Relaxed structures: Pbcn MgNb2O6(100) on Pna21 CdP2(100)

1 cell of MgNb2O6(100) on 1 of CdP2(100), with [001] along [001]; the film is strained by +3.1% and −5.0% in the plane and +1.1% along its normal. The learned potential PET-MAD placed the film on the substrate, for up to three pairs of terminations. DFT then relaxed up to 6 Å on each side of the interface, with the rest of the substrate held and the rest of the film rigid, and the same atoms of each slab alone.

The interface (8 Cd, 6 Mg, 12 Nb, 36 O and 16 P atoms), relaxed in r2SCAN+rVV10:
78
Lattice="5.1701 0 0 0 5.4024 0 0 0 53.76" pbc="T T F"
P 4.522 2.498 7.132
Cd 2.795 0.645 7.417
P 3.411 3.843 8.424
P 0.71 1.497 8.576
P 1.788 3.017 9.683
Cd 0.014 4.845 10.023
Cd 2.588 2.16 11.916
P 4.375 0.318 12.251
P 3.357 4.176 13.375
P 0.772 1.226 13.499
P 1.79 5.085 14.623
Cd 0.003 3.242 14.958
Cd 2.588 0.541 16.876
P 4.375 2.384 17.211
P 3.357 3.927 18.334
P 0.772 1.475 18.459
P 1.79 3.019 19.582
Cd 0.003 4.861 19.918
Cd 2.538 2.132 21.841
P 4.312 0.269 22.154
P 3.356 4.106 23.323
P 0.668 1.258 23.404
P 1.785 5.141 24.452
Cd 0.039 3.315 25.122
Mg 2.78 1.139 26.258
O 1.912 2.803 26.909
O 4.491 1.825 26.954
O 4.01 4.624 27.173
O 1.53 0.139 27.384
Nb 5.079 0.642 28.214
Nb 2.507 3.946 28.162
O 0.776 4.28 29.339
O 3.41 0.279 29.398
O 0.836 1.628 29.613
O 3.426 2.963 29.57
Nb 2.536 1.303 30.792
Nb 5.119 3.309 30.793
O 4.165 1.734 31.713
O 1.578 2.884 31.711
O 1.679 0.207 31.938
O 4.261 4.413 31.94
Mg 5.121 0.515 33.073
Mg 2.534 4.103 33.072
O 3.392 0.207 34.208
O 0.808 4.41 34.207
O 0.904 1.731 34.435
O 3.49 2.885 34.432
Nb 2.53 1.3 35.355
Nb 5.113 3.317 35.354
O 4.255 1.634 36.538
O 1.668 2.982 36.537
O 1.669 0.282 36.765
O 4.253 4.337 36.761
Nb 5.116 0.616 37.948
Nb 2.529 4.001 37.944
O 3.492 0.183 38.868
O 0.905 4.434 38.867
O 0.81 1.709 39.095
O 3.392 2.912 39.096
Mg 2.539 1.401 40.228
Mg 5.121 3.216 40.229
O 4.263 1.714 41.365
O 1.68 2.903 41.364
O 1.579 0.181 41.587
O 4.165 4.435 41.587
Nb 5.125 0.615 42.509
Nb 2.532 4.016 42.504
O 3.424 0.307 43.689
O 0.817 4.333 43.716
O 0.786 1.62 43.917
O 3.358 3.064 43.982
Nb 2.508 1.294 45.081
Nb 5.056 3.42 45.166
O 3.961 1.927 46.125
O 1.905 0.035 46.188
O 1.252 2.565 46.182
O 4.512 4.624 46.351
Mg 0.245 0.849 46.718

The strained slab of Pbcn MgNb2O6(100) alone (6 Mg, 12 Nb and 36 O atoms), relaxed in r2SCAN+rVV10:
54
Lattice="5.1701 0 0 0 5.4024 0 0 0 33.6" pbc="T T F"
Mg 2.839 1.02 6.691
O 1.937 2.649 7.119
O 4.494 1.842 7.258
O 3.847 4.713 7.27
O 1.388 5.357 7.329
Nb 2.479 3.864 8.295
Nb 5.103 0.594 8.376
O 3.39 0.258 9.534
O 0.788 4.233 9.472
O 3.426 2.951 9.741
O 0.861 1.582 9.763
Nb 2.553 1.271 10.941
Nb 5.127 3.272 10.948
O 4.181 1.705 11.864
O 1.594 2.854 11.862
O 1.695 0.178 12.089
O 4.277 4.383 12.091
Mg 5.137 0.486 13.224
Mg 2.549 4.073 13.223
O 3.407 0.177 14.358
O 0.823 4.38 14.357
O 0.92 1.701 14.585
O 3.506 2.856 14.583
Nb 2.546 1.271 15.506
Nb 5.129 3.287 15.504
O 4.271 1.605 16.689
O 1.684 2.953 16.688
O 1.685 0.253 16.915
O 4.269 4.307 16.912
Nb 5.132 0.587 18.098
Nb 2.544 3.972 18.095
O 3.507 0.153 19.018
O 0.92 4.404 19.017
O 0.825 1.68 19.245
O 3.407 2.882 19.246
Mg 2.554 1.372 20.378
Mg 5.137 3.187 20.379
O 4.279 1.685 21.515
O 1.695 2.873 21.514
O 1.595 0.151 21.737
O 4.181 4.406 21.738
Nb 5.141 0.586 22.659
Nb 2.547 3.987 22.654
O 3.44 0.278 23.84
O 0.832 4.304 23.866
O 0.801 1.59 24.068
O 3.374 3.034 24.132
Nb 2.524 1.264 25.231
Nb 5.072 3.391 25.316
O 1.92 0.005 26.338
O 3.977 1.898 26.275
O 1.267 2.536 26.332
O 4.528 4.594 26.501
Mg 0.26 0.82 26.869
